Relaxed structures: Pnma SrZnO2(001) on R-3m CuGaO2(11-20)

3 cells of SrZnO2(001) on 2 of CuGaO2(11-20), with [1-10] along [2-201]; the film is strained by +2.5% and −1.1% in the plane and −0.5% along its normal. The learned potential PET-MAD placed the film on the substrate, for up to three pairs of terminations. DFT then relaxed up to 6 Å on each side of the interface, with the rest of the substrate held and the rest of the film rigid, and the same atoms of each slab alone.

The interface (30 Cu, 30 Ga, 108 O, 24 Sr and 24 Zn atoms), relaxed in r2SCAN+rVV10:
216
Lattice="-3.4179 5.7267 0 -6.8358 -5.7267 0 0 0 57.6" pbc="T T F"
O -7.016 -3.874 7.009
O -4.944 -1.865 7.002
O -5.307 1.853 7.009
O -3.235 3.861 7.002
Cu -5.126 -0.007 7.137
Cu -3.417 5.72 7.137
Ga -6.836 2.856 7.204
Ga -1.709 2.856 7.204
Ga -5.982 -2.866 8.376
Ga -4.273 2.861 8.376
O -7.632 -1.833 8.539
O -2.505 -1.833 8.539
O -7.748 1.826 8.543
O -2.621 1.826 8.543
Cu -7.691 -0.004 8.618
Cu -2.565 -0.004 8.618
O -6.849 -3.87 9.966
O -5.111 -1.861 9.963
Cu -10.249 -0.002 9.977
Cu -5.122 -0.002 9.977
O -5.14 1.857 9.966
Ga -6.835 2.862 10.02
Ga -1.709 2.862 10.02
O -3.402 3.866 9.963
Ga -5.981 -2.863 11.428
Ga -4.272 2.864 11.428
O -7.686 -1.85 11.47
O -2.559 -1.85 11.47
Cu -7.688 -0.001 11.469
Cu -2.561 -0.001 11.469
O -7.692 1.848 11.471
O -2.565 1.848 11.471
O -6.836 -3.876 12.93
Ga -3.418 -2.863 12.93
O -5.127 -1.851 12.93
Cu -5.127 0 12.93
Cu 0 0 12.93
O -5.127 1.851 12.93
Ga -1.709 2.863 12.93
O -3.418 3.875 12.93
Ga -5.981 -2.863 14.41
O -7.69 -1.851 14.41
O -2.563 -1.851 14.41
Cu -7.69 0 14.41
Cu -2.563 0 14.41
O -7.69 1.851 14.41
O -2.563 1.851 14.41
Ga -4.272 2.863 14.41
O -6.836 -3.876 15.89
Ga -3.418 -2.863 15.89
O -5.127 -1.851 15.89
Cu -5.127 0 15.89
Cu 0 0 15.89
O -5.127 1.851 15.89
Ga -1.709 2.863 15.89
O -3.418 3.875 15.89
Ga -5.981 -2.863 17.37
O -7.69 -1.851 17.37
O -2.563 -1.851 17.37
Cu -7.69 0 17.37
Cu -2.563 0 17.37
O -7.69 1.851 17.37
O -2.563 1.851 17.37
Ga -4.272 2.863 17.37
O -6.836 -3.876 18.85
Ga -3.418 -2.863 18.85
O -5.127 -1.851 18.85
Cu -5.127 0 18.85
Cu 0 0 18.85
O -5.127 1.851 18.85
Ga -1.709 2.863 18.85
O -3.418 3.875 18.85
Ga -5.981 -2.863 20.33
O -7.69 -1.851 20.33
O -2.563 -1.851 20.33
Cu -7.69 0 20.33
Cu -2.563 0 20.33
O -7.69 1.851 20.33
O -2.563 1.851 20.33
Ga -4.272 2.863 20.33
O -6.836 -3.876 21.81
Ga -3.418 -2.863 21.81
O -5.127 -1.851 21.81
Cu -5.127 0 21.81
Cu 0 0 21.81
O -5.127 1.851 21.81
Ga -1.709 2.863 21.81
O -3.418 3.875 21.81
Ga -5.991 -2.857 23.289
O -7.683 -1.857 23.308
O -2.571 -1.852 23.265
Cu -7.7 -0.004 23.285
Cu -2.559 -0.001 23.275
O -7.712 1.848 23.273
O -2.548 1.845 23.297
Ga -4.263 2.877 23.279
O -5.122 -1.82 24.737
Ga -6.844 2.851 24.731
O -3.394 3.907 24.672
Cu -6.835 -5.695 24.752
Cu -5.116 0.033 24.802
O -5.128 1.887 24.769
Ga -1.724 2.881 24.791
O -6.847 -3.836 24.863
O -2.583 -1.725 26.111
Cu -2.644 0.134 26.132
Ga -5.873 -2.776 26.247
Cu -7.559 0.032 26.177
O -7.688 1.85 26.186
Ga -4.325 2.913 26.247
O -2.628 1.98 26.304
O -7.588 -1.822 26.355
O -3.521 4.229 27.32
Ga -3.225 -2.495 27.696
Ga -8.756 -2.429 27.738
Cu -5.304 -0.043 27.699
Cu -0.538 0.231 27.744
O -5.028 -2.027 27.767
O -5.269 1.903 27.772
O -7.68 -3.829 28.469
O -2.604 -1.622 29.306
O -9.139 -1.722 29.496
O -5.914 -0.564 29.708
Zn -4.157 4.506 30.038
Sr -5.923 -3.834 30.227
Zn -7.578 -1.093 30.332
Zn -4.191 -1.093 30.269
Sr -5.852 1.73 30.438
Sr -2.412 1.701 30.409
O -0.712 0.27 31.409
O -4.043 0.328 31.642
O -7.771 0.389 31.594
O -4.172 3.172 31.64
O -7.495 -2.576 31.727
O -4.217 -2.533 31.669
Sr -9.301 -1.093 32.899
Sr -2.439 -1.11 32.917
Sr -5.877 -1.013 32.923
Zn -7.533 -4.048 32.966
Zn -7.662 1.77 32.992
Zn -4.128 1.766 33.004
O -2.415 1.441 33.947
O -5.885 1.484 33.916
O -5.895 -4.33 34.013
O -7.582 -1.349 34.877
O -4.164 -1.349 34.877
O -4.164 4.378 34.877
Zn -5.873 -1.647 35.866
Zn -2.455 -1.647 35.866
Sr -7.582 1.147 35.898
Sr -4.164 1.147 35.898
Sr -0.746 1.147 35.898
Zn -2.455 4.08 35.866
O -5.873 -3.109 37.144
O -5.873 2.618 37.144
O -2.455 2.618 37.144
O -9.291 -0.245 37.306
O -5.873 -0.246 37.306
O -2.455 -0.246 37.306
Zn -5.873 -4.51 38.584
Sr -7.582 -1.716 38.552
Sr -4.164 -1.716 38.552
Zn -5.873 1.216 38.584
Zn -2.455 1.216 38.584
Sr -4.164 4.011 38.552
O -7.582 -4.213 39.574
O -7.582 1.514 39.574
O -4.164 1.514 39.574
O -9.291 -1.439 40.507
O -5.873 -1.439 40.507
O -2.455 -1.439 40.507
Sr -5.873 -3.936 41.528
Zn -7.582 -1.141 41.496
Zn -4.164 -1.141 41.496
Sr -5.873 1.791 41.528
Sr -2.455 1.791 41.528
Zn -4.164 4.585 41.496
O -7.582 0.32 42.774
O -4.164 0.32 42.774
O -0.746 0.32 42.774
O -7.582 -2.543 42.936
O -4.164 -2.543 42.936
O -4.165 3.184 42.936
Zn -7.582 -4.005 44.214
Sr -9.291 -1.072 44.182
Sr -5.873 -1.072 44.182
Sr -2.455 -1.072 44.182
Zn -7.582 1.722 44.214
Zn -4.164 1.722 44.214
O -5.873 -4.303 45.204
O -5.873 1.424 45.204
O -2.455 1.424 45.204
O -7.58 -1.365 46.111
O -4.163 -1.365 46.111
O -4.163 4.362 46.111
Zn -5.872 -1.723 47.059
Zn -2.454 -1.723 47.059
Zn -2.454 4.004 47.059
Sr -7.581 1.05 47.203
Sr -4.163 1.05 47.203
Sr -0.746 1.05 47.203
O -5.874 -3.183 48.313
O -5.874 2.544 48.313
O -2.456 2.544 48.313
O -9.291 -0.399 48.609
O -5.874 -0.399 48.609
O -2.456 -0.399 48.609
Sr -7.582 -1.919 49.648
Sr -4.164 -1.919 49.648
Sr -4.164 3.807 49.648
Zn -5.872 -4.626 49.911
Zn -5.872 1.101 49.911
Zn -2.454 1.101 49.911
O -7.581 -4.217 50.574
O -7.581 1.51 50.574
O -4.163 1.51 50.574

The strained slab of Pnma SrZnO2(001) alone (48 O, 24 Sr and 24 Zn atoms), relaxed in r2SCAN+rVV10:
96
Lattice="-3.4179 5.7267 0 -6.8358 -5.7267 0 0 0 34.56" pbc="T T F"
O -9.298 -1.477 6.747
O -5.88 -1.48 6.746
O -2.462 -1.478 6.746
Zn -7.588 -1.053 7.402
Zn -4.171 -1.052 7.402
Zn -4.171 4.675 7.402
Sr -5.88 -3.76 7.676
Sr -5.881 1.969 7.675
Sr -2.463 1.969 7.675
O -7.589 0.454 8.704
O -4.172 0.455 8.704
O -0.754 0.454 8.704
O -7.589 -2.488 9.012
O -4.171 -2.488 9.012
O -4.171 3.238 9.012
Sr -9.298 -0.994 10.128
Sr -5.88 -0.995 10.128
Sr -2.462 -0.995 10.128
Zn -7.589 -3.945 10.267
Zn -7.589 1.781 10.267
Zn -4.171 1.781 10.267
O -5.88 -4.325 11.205
O -5.88 1.402 11.206
O -2.462 1.402 11.205
O -7.589 -1.378 12.117
O -4.171 -1.378 12.117
O -4.171 4.349 12.117
Zn -5.88 -1.676 13.107
Zn -2.462 -1.676 13.107
Sr -7.588 1.118 13.139
Sr -4.171 1.118 13.139
Sr -0.753 1.118 13.139
Zn -2.462 4.051 13.107
O -5.88 -3.138 14.385
O -5.88 2.589 14.385
O -2.462 2.589 14.385
O -9.297 -0.274 14.546
O -5.88 -0.274 14.546
O -2.462 -0.274 14.546
Zn -5.88 -4.539 15.824
Sr -7.589 -1.745 15.792
Sr -4.171 -1.745 15.792
Zn -5.88 1.187 15.824
Zn -2.462 1.187 15.824
Sr -4.171 3.982 15.792
O -7.589 -4.241 16.814
O -7.589 1.485 16.814
O -4.171 1.485 16.814
O -9.298 -1.468 17.747
O -5.88 -1.468 17.747
O -2.462 -1.468 17.747
Zn -7.589 -1.17 18.736
Zn -4.171 -1.17 18.736
Zn -4.171 4.557 18.736
Sr -5.88 -3.964 18.768
Sr -5.88 1.762 18.768
Sr -2.462 1.762 18.768
O -7.588 0.291 20.014
O -4.171 0.291 20.014
O -0.753 0.291 20.014
O -7.589 -2.572 20.176
O -4.171 -2.572 20.176
O -4.171 3.155 20.176
Sr -9.298 -1.101 21.422
Sr -5.88 -1.101 21.422
Sr -2.462 -1.101 21.422
Zn -7.589 -4.033 21.454
Zn -7.589 1.693 21.454
Zn -4.171 1.693 21.454
O -5.88 -4.332 22.444
O -5.88 1.395 22.444
O -2.462 1.395 22.444
O -7.587 -1.394 23.351
O -4.169 -1.394 23.351
O -4.169 4.333 23.351
Zn -5.878 -1.752 24.299
Zn -2.46 -1.752 24.299
Zn -2.46 3.975 24.299
Sr -7.588 1.021 24.443
Sr -4.17 1.021 24.443
Sr -0.752 1.021 24.443
O -5.881 -3.212 25.553
O -5.881 2.515 25.553
O -2.463 2.515 25.553
O -9.298 -0.428 25.849
O -5.88 -0.428 25.849
O -2.462 -0.428 25.849
Sr -7.588 -1.948 26.889
Sr -4.17 -1.948 26.889
Sr -4.17 3.778 26.889
Zn -5.879 -4.655 27.151
Zn -5.879 1.072 27.151
Zn -2.461 1.072 27.151
O -7.588 -4.246 27.814
O -7.588 1.481 27.814
O -4.17 1.481 27.814
